Relaxed structures from a DFT study of the reaction CH3O3S* + H* → MeSO3H at a full inhibitor layer of methanesulfonic acid (bound by MeSO3H + OH* → CH3SO3* + H2O; 0.7 per nm²) on methylated amorphous SiO2 (a model of SiOCH), with 2.8 Si-CH3 and 1.4 OH per nm²

They can include metastable forms and reference structures, such as a clean host or a free molecule. Learned potentials proposed many of the starting structures, and made any amorphous part.

A slab (C4H18O55Si29), relaxed in r2SCAN+rVV10 with the first 34 atoms held:
106
Lattice="12.0481 0 0 -0.1842 12.0409 0 0 0 27.5" pbc="T T F"
H 6.495 8.504 6
H 1.397 2.37 6.221
H 5.891 4.253 6.189
H 11.44 11.547 6.235
O 0.269 11.591 6.618
O 0.771 2.226 6.933
O 8.161 3.645 7.092
H 10.633 4.226 7.212
Si 6.606 3.958 7.436
Si 6.571 8.685 7.449
Si 0.771 0.764 7.654
O 7.192 10.182 7.743
H 2.94 4.14 7.884
Si 9.444 3.98 8.027
O 5.941 2.668 8.148
O 7.549 7.546 8.092
O 5.076 8.57 8.086
O 2.237 0.405 8.21
O 6.488 5.182 8.481
O 9.145 0.083 8.704
O 11.695 0.874 8.784
O 9.067 5.368 8.81
O 3.884 10.753 8.875
O 9.703 2.679 8.951
Si 7.654 6.183 8.968
Si 7.948 10.878 9
Si 3.326 0.06 9.347
Si 10.2 1.178 9.301
Si 4.285 9.267 9.312
O 8.806 9.659 9.647
O 2.968 8.441 9.835
O 6.863 11.426 10.101
O 5.329 9.28 10.562
O 2.308 11.819 10.685
Si 3.104 4.291 9.337
O 3.169 5.885 9.47
O 4.468 1.143 9.629
Si 5.39 2.45 9.652
O 4.459 3.705 10.026
O 1.87 3.612 10.143
O 7.301 6.438 10.516
Si 2.872 7.014 10.559
O 6.623 2.305 10.706
O 10.342 1.16 10.891
O 1.386 6.727 11.144
Si 9.131 9.421 11.224
O 11.736 3.378 11.476
O 10.599 10 11.498
O 8.965 3.24 11.634
Si 1.316 3.352 11.644
O 4.087 7.076 11.638
Si 7.079 11.492 11.73
Si 10.427 2.521 11.791
O 8.977 7.918 11.752
Si 7.578 2.468 11.992
Si 7.656 6.987 11.997
Si 4.978 8.415 11.95
Si 1.909 0.287 12.103
O 8.068 10.294 12.093
O 1.883 1.925 12.191
O 8.197 0.821 12.311
O 0.193 11.864 12.274
O 6.402 7.904 12.527
O 1.707 4.607 12.617
Si 1.101 6.14 12.635
O 5.816 11.558 12.697
Si 11.275 10.694 12.787
O 4.078 9.32 12.937
O 7.973 5.811 13.022
O 11.631 6.074 13.187
O 2.57 11.559 13.231
O 10.512 1.937 13.289
O 6.83 2.848 13.315
O 0.033 9.528 13.536
O 1.795 7.29 13.562
Si 9.471 0.778 13.69
O 10.076 11.411 13.684
Si 3.306 10.314 13.977
Si 0.996 8.492 14.351
Si 5.837 11.64 14.417
Si 8.293 5.43 14.611
H 6.835 9.438 14.657
O 8.445 3.843 14.811
Si 11.29 6.234 14.816
O 2.219 9.451 14.85
O 6.159 1.11 14.853
O 8.615 1.272 14.912
Si 7.332 2.437 14.933
H 8.127 10.613 14.858
O 4.409 11.003 14.908
O 9.689 6.241 14.963
C 7.076 10.426 15.058
H 5.978 5.825 15.337
O -0.045 7.668 15.297
H 11.563 3.903 15.455
H 6.954 7.288 15.478
H 1.062 4.758 15.597
C 6.96 6.206 15.624
C -0.015 4.841 15.757
H 6.948 10.386 16.143
H 5.707 3.46 16.454
C 6.664 2.948 16.595
H 7.097 6.013 16.689
H 11.864 4.972 16.828
H 7.328 3.613 17.143
H 6.448 2.061 17.191
